Relaxed structures from a DFT study of SiFI2 adsorbed on Si-terminated hexagonal MoSi2(10-11)

They can include metastable forms and reference structures, such as a clean host or a free molecule. Learned potentials proposed many of the starting structures, and made any amorphous part.

A slab (FI2Mo18Si43), relaxed in rev-vdW-DF2 with the first 27 atoms held:
64
Lattice="10.3614 0 0 -1.1248 10.3002 0 0 0 22.5" pbc="T T F"
Si 4.466 0.665 6
Si 9.451 2.389 6.018
Si 7.545 4.098 6
Si 2.169 5.822 6.018
Si 0.262 7.532 6
Si 5.248 9.255 6.018
Si 1.502 1.751 6.596
Si 4.58 5.184 6.596
Si 7.659 8.617 6.596
Si 7.383 1.099 7.139
Mo 5.476 2.832 7.148
Si 0.1 4.532 7.139
Mo 8.555 6.265 7.148
Si 3.179 7.965 7.139
Mo 1.273 9.699 7.148
Mo 9.818 0.487 7.717
Mo 2.536 3.92 7.717
Mo 5.614 7.354 7.717
Si 3.408 1.566 8.296
Mo 8.417 3.292 8.287
Si 6.487 4.999 8.296
Mo 1.134 6.726 8.287
Si -0.796 8.433 8.296
Mo 4.213 10.159 8.287
Si 0.491 2.657 8.839
Si 3.57 6.09 8.839
Si 6.649 9.524 8.839
Si 1.4 0.37 9.36
Si 6.342 2.113 9.421
Si 4.459 3.797 9.397
Si 9.443 5.534 9.42
Si 7.546 7.231 9.364
Si 2.172 8.97 9.418
Si 8.732 1.473 10.011
Si 1.487 4.902 10.082
Si 4.574 8.336 10.068
Mo 2.359 2.531 10.542
Mo 5.422 5.986 10.473
Mo 8.511 9.426 10.479
Si 7.349 4.268 10.589
Si 0.067 7.683 10.558
Si 4.265 0.838 10.699
Mo 6.732 0.193 11.108
Mo 9.777 3.638 11.135
Mo 2.5 7.047 11.177
Mo 5.347 3.078 11.648
Mo 8.331 6.5 11.602
Mo 1.003 9.87 11.59
Si 0.149 1.254 11.748
Si 3.399 4.686 11.829
Si 6.442 8.144 11.841
Si 7.745 2.361 12.192
Si 0.351 5.888 12.244
Si 3.445 9.215 12.269
Si 1.395 3.596 12.814
Si 6.337 5.234 12.817
Si 4.546 6.852 12.832
Si 9.345 8.579 12.827
Si 7.596 10.291 12.848
Si 2.212 1.453 13.077
I 4.685 2.264 14.371
Si 3.716 9.903 14.507
F 2.478 9.601 15.496
I 5.709 9.455 15.903

A slab (FI2Mo18Si43), relaxed in rev-vdW-DF2 with the first 27 atoms held:
64
Lattice="10.3614 0 0 -1.1248 10.3002 0 0 0 22.5" pbc="T T F"
Si 4.466 0.665 6
Si 9.451 2.389 6.018
Si 7.545 4.098 6
Si 2.169 5.822 6.018
Si 0.262 7.532 6
Si 5.248 9.255 6.018
Si 1.502 1.751 6.596
Si 4.58 5.184 6.596
Si 7.659 8.617 6.596
Si 7.383 1.099 7.139
Mo 5.476 2.832 7.148
Si 0.1 4.532 7.139
Mo 8.555 6.265 7.148
Si 3.179 7.965 7.139
Mo 1.273 9.699 7.148
Mo 9.818 0.487 7.717
Mo 2.536 3.92 7.717
Mo 5.614 7.354 7.717
Si 3.408 1.566 8.296
Mo 8.417 3.292 8.287
Si 6.487 4.999 8.296
Mo 1.134 6.726 8.287
Si -0.796 8.433 8.296
Mo 4.213 10.159 8.287
Si 0.491 2.657 8.839
Si 3.57 6.09 8.839
Si 6.649 9.524 8.839
Si 1.371 0.374 9.374
Si 6.364 2.099 9.432
Si 4.47 3.8 9.375
Si 9.448 5.532 9.428
Si 7.557 7.236 9.363
Si 2.167 8.967 9.422
Si 4.583 8.332 10.037
Si 8.774 1.489 10.09
Si 1.497 4.895 10.074
Mo 2.343 2.535 10.484
Mo 5.427 5.984 10.481
Mo 8.521 9.424 10.468
Si 4.274 0.836 10.614
Si 7.351 4.266 10.576
Si 0.066 7.688 10.621
Mo 2.516 7.061 11.109
Mo 6.724 0.181 11.173
Mo 9.785 3.639 11.202
Mo 5.258 3.053 11.615
Mo 8.328 6.48 11.589
Mo 1.075 9.899 11.701
Si 6.454 8.122 11.81
Si 0.321 1.289 11.852
Si 3.381 4.717 11.864
Si 7.648 2.441 12.246
Si 3.543 9.189 12.166
Si 0.38 5.84 12.314
Si 8.774 0.077 12.809
Si 1.494 3.469 12.825
Si 6.317 5.167 12.836
Si 4.554 6.867 12.848
Si 9.141 8.531 12.819
Si 3.22 1.812 12.852
Si 1.202 9.449 14.121
I 0.911 6.601 14.843
F 2.657 9.347 14.87
I 1.027 0.139 16.001

A slab (FI2Mo18Si43), relaxed in rev-vdW-DF2 with the first 27 atoms held:
64
Lattice="10.3614 0 0 -1.1248 10.3002 0 0 0 22.5" pbc="T T F"
Si 4.466 0.665 6
Si 9.451 2.389 6.018
Si 7.545 4.098 6
Si 2.169 5.822 6.018
Si 0.262 7.532 6
Si 5.248 9.255 6.018
Si 1.502 1.751 6.596
Si 4.58 5.184 6.596
Si 7.659 8.617 6.596
Si 7.383 1.099 7.139
Mo 5.476 2.832 7.148
Si 0.1 4.532 7.139
Mo 8.555 6.265 7.148
Si 3.179 7.965 7.139
Mo 1.273 9.699 7.148
Mo 9.818 0.487 7.717
Mo 2.536 3.92 7.717
Mo 5.614 7.354 7.717
Si 3.408 1.566 8.296
Mo 8.417 3.292 8.287
Si 6.487 4.999 8.296
Mo 1.134 6.726 8.287
Si -0.796 8.433 8.296
Mo 4.213 10.159 8.287
Si 0.491 2.657 8.839
Si 3.57 6.09 8.839
Si 6.649 9.524 8.839
Si 1.391 0.374 9.368
Si 6.357 2.108 9.426
Si 4.467 3.801 9.377
Si 9.442 5.538 9.434
Si 7.547 7.238 9.373
Si 2.159 8.977 9.435
Si 8.765 1.483 10.082
Si 1.483 4.916 10.086
Si 4.564 8.345 10.086
Mo 2.344 2.559 10.466
Mo 5.419 5.986 10.47
Mo 8.496 9.426 10.472
Si 4.27 0.81 10.636
Si 7.352 4.277 10.598
Si 0.063 7.717 10.589
Mo 6.718 0.203 11.151
Mo 9.786 3.627 11.188
Mo 2.498 7.06 11.167
Mo 5.258 3.048 11.622
Mo 8.329 6.496 11.62
Mo 1.045 9.931 11.598
Si 0.317 1.281 11.811
Si 3.396 4.71 11.839
Si 6.456 8.152 11.831
Si 7.665 2.398 12.229
Si 0.376 5.87 12.235
Si 3.453 9.244 12.379
Si 8.761 0.009 12.82
Si 3.185 1.739 12.812
Si 1.486 3.458 12.821
Si 6.297 5.171 12.832
Si 4.553 6.855 12.806
Si 9.398 8.615 12.839
Si 3.644 9.356 14.759
F 4.216 0.452 15.359
I 2.175 7.604 15.732
I 5.9 9.162 15.779

A slab (FI2Mo18Si43), relaxed in rev-vdW-DF2 with the first 27 atoms held:
64
Lattice="10.3614 0 0 -1.1248 10.3002 0 0 0 22.5" pbc="T T F"
Si 4.466 0.665 6
Si 9.451 2.389 6.018
Si 7.545 4.098 6
Si 2.169 5.822 6.018
Si 0.262 7.532 6
Si 5.248 9.255 6.018
Si 1.502 1.751 6.596
Si 4.58 5.184 6.596
Si 7.659 8.617 6.596
Si 7.383 1.099 7.139
Mo 5.476 2.832 7.148
Si 0.1 4.532 7.139
Mo 8.555 6.265 7.148
Si 3.179 7.965 7.139
Mo 1.273 9.699 7.148
Mo 9.818 0.487 7.717
Mo 2.536 3.92 7.717
Mo 5.614 7.354 7.717
Si 3.408 1.566 8.296
Mo 8.417 3.292 8.287
Si 6.487 4.999 8.296
Mo 1.134 6.726 8.287
Si -0.796 8.433 8.296
Mo 4.213 10.159 8.287
Si 0.491 2.657 8.839
Si 3.57 6.09 8.839
Si 6.649 9.524 8.839
Si 1.39 0.372 9.373
Si 6.361 2.11 9.435
Si 4.468 3.808 9.37
Si 9.436 5.541 9.425
Si 7.544 7.234 9.377
Si 2.16 8.971 9.433
Si 8.768 1.483 10.096
Si 1.483 4.917 10.082
Si 4.563 8.351 10.087
Mo 2.337 2.559 10.477
Mo 5.42 5.994 10.462
Mo 8.499 9.42 10.469
Si 4.268 0.848 10.588
Si 7.348 4.245 10.63
Si 0.072 7.711 10.596
Mo 6.703 0.194 11.171
Mo 9.796 3.641 11.156
Mo 2.506 7.062 11.189
Mo 5.249 3.064 11.602
Mo 8.335 6.479 11.618
Mo 1.047 9.926 11.618
Si 0.305 1.286 11.837
Si 3.39 4.712 11.815
Si 6.472 8.141 11.84
Si 0.385 5.839 12.225
Si 3.456 9.303 12.236
Si 7.642 2.391 12.381
Si 3.237 1.738 12.839
Si 1.485 3.437 12.825
Si 6.265 5.16 12.807
Si 4.574 6.883 12.825
Si 9.377 8.602 12.829
Si 7.63 10.281 12.801
Si 8.07 2.459 14.731
F 9.59 2.127 15.168
I 6.625 0.761 15.821
I 7.665 4.637 15.867

A slab (FI2Mo18Si43), relaxed in rev-vdW-DF2 with the first 27 atoms held:
64
Lattice="10.3614 0 0 -1.1248 10.3002 0 0 0 22.5" pbc="T T F"
Si 4.466 0.665 6
Si 9.451 2.389 6.018
Si 7.545 4.098 6
Si 2.169 5.822 6.018
Si 0.262 7.532 6
Si 5.248 9.255 6.018
Si 1.502 1.751 6.596
Si 4.58 5.184 6.596
Si 7.659 8.617 6.596
Si 7.383 1.099 7.139
Mo 5.476 2.832 7.148
Si 0.1 4.532 7.139
Mo 8.555 6.265 7.148
Si 3.179 7.965 7.139
Mo 1.273 9.699 7.148
Mo 9.818 0.487 7.717
Mo 2.536 3.92 7.717
Mo 5.614 7.354 7.717
Si 3.408 1.566 8.296
Mo 8.417 3.292 8.287
Si 6.487 4.999 8.296
Mo 1.134 6.726 8.287
Si -0.796 8.433 8.296
Mo 4.213 10.159 8.287
Si 0.491 2.657 8.839
Si 3.57 6.09 8.839
Si 6.649 9.524 8.839
Si 1.382 0.368 9.387
Si 6.358 2.1 9.415
Si 4.469 3.802 9.362
Si 9.459 5.539 9.414
Si 7.555 7.236 9.37
Si 2.141 8.976 9.437
Si 4.544 8.336 10.03
Si 8.768 1.468 10.073
Si 1.49 4.917 10.079
Mo 2.347 2.563 10.46
Mo 5.441 5.991 10.477
Mo 8.502 9.399 10.543
Si 4.263 0.821 10.608
Si 7.355 4.245 10.555
Si 0.062 7.727 10.655
Mo 6.704 0.206 11.122
Mo 9.783 3.625 11.175
Mo 2.515 7.051 11.175
Mo 5.255 3.057 11.597
Mo 8.306 6.425 11.606
Mo 1.108 9.972 11.631
Si 0.3 1.269 11.822
Si 3.383 4.696 11.831
Si 6.343 8.14 11.801
Si 7.637 2.434 12.231
Si 0.387 5.808 12.212
Si 3.518 9.248 12.291
Si 8.686 0.147 12.811
Si 3.248 1.826 12.791
Si 1.455 3.431 12.828
Si 6.295 5.118 12.814
Si 4.565 6.817 12.835
Si 8.498 8.329 13.075
I 0.616 9.18 14.47
Si 3.269 9.354 14.657
F 3.678 8.115 15.61
I 5.07 1.054 15.947
